Relaxed surfaces of As2O3 (Fd-3m)

Miller indices refer to the conventional cell with roughly a = 11.2 Å. A slab's termination, or an adsorbate's site, needn't be the most stable one. Unless it was free, the lattice is the bulk crystal's, which may come from another functional.

A (111) slab (16 As and 24 O atoms), relaxed in r2SCAN:
40
Lattice="7.9329 0 0 -3.9665 6.8701 0 0 0 24.2102" pbc="T T F"
O -1.361 3.794 6.931
O 1.361 3.794 6.931
O 0 6.151 6.931
As 0 2.722 7.4
As -1.61 5.509 7.4
As 1.61 5.509 7.4
As 3.966 2.29 7.691
O 2.599 1.5 8.558
O 5.334 1.5 8.558
O 3.966 3.869 8.558
O 0 3 9.176
O -1.369 5.37 9.176
O 1.369 5.37 9.176
As 0 4.58 10.039
As 2.351 1.357 10.334
As 5.582 1.357 10.334
As 3.966 4.156 10.334
O 3.966 0.71 10.792
O 2.598 3.08 10.792
O 5.335 3.08 10.792
O 2.598 1.5 13.419
O 5.335 1.5 13.419
O 3.966 3.87 13.419
As 3.966 0.424 13.877
As 2.351 3.223 13.877
As 5.582 3.223 13.877
As 0 0 14.172
O 0 1.58 15.034
O -2.598 6.08 15.034
O 2.598 6.08 15.034
O 3.966 0.711 15.653
O 2.599 3.08 15.653
O 5.334 3.08 15.653
As 3.966 2.29 16.519
As 0 1.859 16.81
As -2.357 5.941 16.81
As 2.357 5.941 16.81
O 1.361 0.786 17.279
O 6.572 0.786 17.279
O 3.966 5.299 17.279

A (331) slab (32 As and 48 O atoms), relaxed in r2SCAN:
80
Lattice="7.9329 0 0 3.9665 17.2894 0 0 0 24.9075" pbc="T T F"
O 6.572 6.976 6.932
O 9.294 6.976 6.932
As 7.933 5.804 6.961
As 3.966 5.3 7.079
O 2.606 4.237 7.574
O 5.327 4.237 7.574
O 7.933 9.161 7.816
As 6.324 8.39 8.009
As 9.542 8.39 8.009
O 3.966 6.443 8.468
O 7.933 5.397 8.713
As 2.357 3.448 9.167
As 5.576 3.448 9.167
O 3.966 2.671 9.337
As 3.966 12.167 9.549
O 5.327 13.338 9.514
O 10.539 13.338 9.514
O 6.564 7.594 9.603
O 9.302 7.594 9.603
As 7.933 11.661 9.657
As 7.933 6.538 10.106
O 2.598 4.87 10.242
O 5.335 4.87 10.242
As 3.966 6.039 10.222
O 6.565 10.603 10.164
O 9.301 10.603 10.164
O 3.966 15.525 10.393
As 5.576 14.754 10.589
As 10.29 14.754 10.589
O 7.933 12.798 11.053
O 3.966 11.763 11.3
As 6.317 9.804 11.756
As 9.549 9.804 11.756
O 7.933 9.032 11.937
As 3.966 1.251 12.1
O 2.599 2.421 12.079
O 5.334 2.421 12.079
As 7.933 0.743 12.216
O 5.334 13.963 12.185
O 10.531 13.963 12.185
As 3.966 12.907 12.691
O 5.334 16.976 12.722
O 10.531 16.976 12.722
O 6.565 11.228 12.828
O 9.301 11.228 12.828
As 7.933 12.398 12.807
O 3.966 4.618 12.97
As 2.351 3.845 13.152
As 5.582 3.845 13.152
O 7.933 1.886 13.608
O 3.966 0.851 13.855
As 5.576 16.185 14.319
As 10.29 16.185 14.319
O 3.966 15.414 14.515
O 2.599 3.046 14.744
O 5.334 3.046 14.744
As 7.933 7.61 14.686
O 6.564 8.78 14.666
O 9.302 8.78 14.666
As 3.966 7.112 14.802
As 3.966 1.989 15.25
O 2.598 6.055 15.304
O 5.335 6.055 15.304
O 1.361 0.312 15.394
O 6.572 0.312 15.394
As 7.933 1.482 15.359
O 7.933 10.978 15.571
As 6.324 10.201 15.741
As 9.542 10.201 15.741
O 3.966 8.253 16.194
O 7.933 7.206 16.44
As 2.357 5.26 16.899
As 5.576 5.26 16.899
O 3.966 4.488 17.091
O 6.572 9.413 17.334
O 9.294 9.413 17.334
As 7.933 8.35 17.829
As 3.966 7.846 17.947
O 2.606 6.674 17.976
O 5.327 6.674 17.976

A (110) slab (24 As and 36 O atoms), relaxed in r2SCAN:
60
Lattice="7.9329 0 0 0 11.2189 0 0 0 25.0453" pbc="T T F"
As 3.966 6.753 6.946
As 0 7.27 6.946
O 2.605 5.605 7.185
O 5.327 5.605 7.185
O 1.361 8.418 7.185
O 6.572 8.418 7.185
O 3.966 3.678 8.543
O 0 10.345 8.543
As 2.357 4.474 8.555
As 5.576 4.474 8.555
O 0 6.474 8.559
O 3.966 7.549 8.559
As 1.61 9.55 8.555
As 6.323 9.55 8.555
O 2.598 5.612 9.927
O 5.335 5.612 9.927
O 1.369 8.411 9.927
O 6.564 8.411 9.927
As 3.966 6.755 10.175
As 0 7.268 10.175
As 0 1.141 10.906
As 3.966 1.664 10.906
O 2.599 2.808 11.154
O 5.334 2.808 11.154
O 1.367 11.216 11.154
O 6.566 11.216 11.154
O 3.966 0.874 12.523
O 0 1.931 12.523
As 2.35 3.949 12.523
As 5.583 3.949 12.523
O 3.966 4.742 12.523
O 0 9.281 12.523
As 1.616 10.075 12.523
As 6.317 10.075 12.523
O 2.599 2.808 13.891
O 5.334 2.808 13.891
O 1.367 11.216 13.891
O 6.566 11.216 13.891
As 0 1.141 14.14
As 3.966 1.664 14.14
As 3.966 6.755 14.87
As 0 7.268 14.87
O 2.598 5.612 15.119
O 5.335 5.612 15.119
O 1.369 8.411 15.119
O 6.564 8.411 15.119
O 3.966 3.678 16.502
As 2.357 4.474 16.49
As 5.576 4.474 16.49
O 0 6.474 16.486
O 3.966 7.549 16.486
As 1.61 9.55 16.49
As 6.323 9.55 16.49
O 0 10.345 16.502
O 2.605 5.605 17.861
O 5.327 5.605 17.861
O 1.361 8.418 17.861
O 6.572 8.418 17.861
As 3.966 6.753 18.1
As 0 7.27 18.1

A (551) slab (56 As and 84 O atoms), relaxed in r2SCAN:
140
Lattice="7.9329 0 0 3.9665 28.3262 0 0 0 26.5789" pbc="T T F"
As 3.966 7.02 7.029
As 7.933 7.528 6.959
O 1.361 8.698 7.036
O 6.572 8.698 7.036
O 2.606 5.916 7.425
O 5.327 5.916 7.425
O 7.933 10.794 8.113
As 1.609 10.009 8.236
As 6.324 10.009 8.236
O 3.966 8.032 8.517
As 3.966 24.754 8.51
As 7.933 24.245 8.581
O 5.327 25.924 8.587
O 10.539 25.924 8.587
O 7.933 6.965 8.668
As 2.357 4.986 8.939
As 5.576 4.986 8.939
O 3.966 4.196 9.037
O 6.572 23.141 8.977
O 9.294 23.141 8.977
O 3.966 28.021 9.664
O 1.369 9.073 9.753
O 6.564 9.073 9.753
As 5.576 27.235 9.787
As 10.29 27.235 9.787
O 2.598 6.304 10.139
O 5.335 6.304 10.139
As 3.966 13.635 10.101
O 7.933 25.256 10.069
As 3.966 7.47 10.227
As 7.933 7.975 10.158
As 7.933 13.122 10.164
O 2.606 14.804 10.171
O 5.327 14.804 10.171
O 3.966 24.19 10.219
As 6.323 22.21 10.491
As 9.542 22.21 10.491
O 6.565 12.023 10.574
O 9.301 12.023 10.574
O 7.933 21.421 10.589
O 3.966 16.904 11.242
O 5.335 26.298 11.303
O 10.531 26.298 11.303
As 2.356 16.118 11.368
As 5.576 16.118 11.368
As 7.933 2.018 11.723
As 3.966 2.533 11.653
O 2.599 3.7 11.741
O 5.334 3.7 11.741
O 7.933 14.13 11.657
O 6.564 23.528 11.691
O 9.302 23.528 11.691
As 3.966 25.201 11.708
O 3.966 13.076 11.809
As 7.933 24.694 11.779
O 1.367 0.919 12.128
O 6.566 0.919 12.128
As 1.616 11.085 12.088
As 6.317 11.085 12.088
O 7.933 10.299 12.199
O 3.966 5.806 12.828
As 2.35 5.02 12.938
As 5.583 5.02 12.938
O 2.599 15.188 12.888
O 5.334 15.188 12.888
O 7.933 3.024 13.215
As 7.933 19.751 13.211
O 6.565 12.407 13.284
O 9.301 12.407 13.284
As 3.966 14.09 13.298
As 3.966 19.235 13.281
O 6.565 20.918 13.295
O 9.301 20.918 13.295
O 3.966 1.975 13.364
As 7.933 13.574 13.368
As 5.583 28.305 13.641
As 10.283 28.305 13.641
O 2.599 18.137 13.691
O 5.334 18.137 13.691
O 3.966 27.519 13.751
O 7.933 23.026 14.379
O 2.599 4.08 14.451
O 5.334 4.08 14.451
As 6.317 22.24 14.491
As 9.549 22.24 14.491
O 1.367 1.298 14.838
O 6.566 1.298 14.838
As 7.933 8.631 14.8
O 3.966 20.249 14.77
As 7.933 2.466 14.926
As 3.966 2.981 14.856
As 3.966 8.124 14.871
O 6.564 9.797 14.888
O 9.302 9.797 14.888
O 7.933 19.195 14.922
As 5.576 17.207 15.21
As 10.289 17.207 15.21
O 2.598 7.027 15.276
O 5.335 7.027 15.276
O 3.966 16.421 15.337
O 7.933 11.904 15.99
O 6.565 21.302 16.005
O 9.301 21.302 16.005
As 1.61 11.115 16.088
As 6.323 11.115 16.088
O 3.966 9.135 16.36
O 2.606 18.521 16.408
O 5.327 18.521 16.408
As 7.933 20.203 16.415
As 7.933 25.35 16.421
As 3.966 25.855 16.352
O 5.335 27.021 16.439
O 10.531 27.021 16.439
O 7.933 8.068 16.51
As 3.966 19.69 16.478
As 2.357 6.09 16.792
As 5.576 6.09 16.792
O 6.564 24.252 16.826
O 9.302 24.252 16.826
O 3.966 5.304 16.915
O 7.933 0.802 17.542
As 1.61 0.013 17.64
As 6.323 0.013 17.64
O 6.572 10.184 17.602
O 9.294 10.184 17.602
O 7.933 26.36 17.911
O 2.606 7.401 17.992
O 5.327 7.401 17.992
As 7.933 9.08 17.998
As 3.966 8.571 18.069
O 3.966 25.293 18.062
As 6.324 23.316 18.343
As 9.542 23.316 18.343
O 7.933 22.53 18.466
O 5.327 27.409 19.154
O 10.539 27.409 19.154
O 6.572 24.627 19.542
O 9.294 24.627 19.542
As 3.966 26.305 19.55
As 7.933 25.797 19.62
